Relaxed structures: Si0.8125Ge0.1875/Si0.125Ge0.875 on Ge(001)

Each layer is strained to the substrate's lattice, and an alloy is one quasirandom cell.

A superlattice of the two layers (Ge50Si46), relaxed in r2SCAN:
96
Lattice="7.9903 0 0 0 7.9903 0 0 0 32.7792" pbc="T T T"
Si 4.008 3.973 0.634
Si 3.962 0.024 0.657
Si 7.977 4.001 0.669
Si 0.031 7.985 0.681
Si 2.003 0.003 2.017
Ge 2.006 3.991 2.009
Si 5.984 4.015 1.97
Ge 5.986 7.968 1.984
Si 5.983 5.965 3.334
Si 2 1.974 3.362
Ge 5.989 2.026 3.354
Si 2.007 6.015 3.351
Si 7.984 5.99 4.644
Si 0.024 1.998 4.685
Si 3.97 1.998 4.7
Si 4.001 5.991 4.67
Si 0.004 4.004 5.978
Si 3.992 4.002 6
Si 4 7.982 5.999
Si 7.985 7.98 5.976
Si 1.989 4.026 7.293
Si 6.003 3.996 7.309
Si 1.989 7.96 7.294
Si 6.002 7.989 7.31
Ge 1.97 2.004 8.627
Si 6.02 1.995 8.626
Si 1.971 5.987 8.626
Si 6.018 5.995 8.625
Ge 4.025 2.001 9.999
Si 7.962 1.999 9.992
Si 0.001 5.992 9.963
Ge 3.993 5.99 9.97
Si 7.961 4.004 11.294
Si 0.022 7.983 11.287
Si 3.973 7.982 11.335
Si 4.023 4.005 11.351
Si 1.987 7.989 12.647
Ge 6.003 7.957 12.639
Ge 1.981 3.996 12.66
Si 6.008 4.028 12.661
Si 1.987 1.966 13.996
Ge 6.004 2.013 14.012
Si 1.985 6.023 13.999
Si 6.006 5.98 14.023
Si 3.963 1.99 15.316
Si 0.01 6.024 15.344
Si 3.987 6 15.297
Si 0.033 1.965 15.351
Si 0.028 0.003 16.698
Ge 0.015 3.992 16.672
Ge 3.98 3.999 16.651
Ge 3.967 7.986 16.678
Si 1.978 0 18.059
Ge 6.014 0.005 18.055
Ge 2.004 3.996 18.089
Ge 5.986 3.99 18.064
Ge 2.024 1.964 19.468
Ge 5.966 1.995 19.487
Ge 1.992 6.027 19.456
Ge 5.996 5.995 19.466
Ge 0.003 1.994 20.868
Si 3.991 1.99 20.866
Ge 0.001 5.997 20.884
Ge 3.993 6.002 20.867
Ge 3.997 0.029 22.259
Ge 7.988 0.009 22.291
Ge 0.003 3.987 22.286
Ge 3.991 3.967 22.254
Ge 2.007 0.011 23.686
Ge 5.983 0.011 23.688
Ge 2.002 3.985 23.692
Ge 5.987 3.984 23.694
Ge 2.023 1.994 25.121
Ge 5.969 1.988 25.127
Ge 1.999 5.996 25.088
Ge 5.993 6.002 25.095
Ge 0.004 1.967 26.522
Si 3.993 1.992 26.499
Ge 0.006 6.024 26.522
Ge 3.992 5.998 26.498
Si 0.028 0.006 27.921
Ge 3.967 0.029 27.894
Ge 3.998 3.966 27.871
Ge 7.987 3.989 27.904
Si 1.979 0.012 29.275
Ge 6.013 0.01 29.27
Ge 2.006 3.982 29.289
Ge 5.983 3.985 29.308
Ge 1.998 6.02 30.647
Ge 2.018 1.969 30.694
Ge 5.971 1.983 30.722
Ge 5.99 6.006 30.688
Ge 0.006 1.993 32.112
Si 3.987 1.986 32.095
Ge 0.013 5.999 32.088
Ge 3.981 6.006 32.086
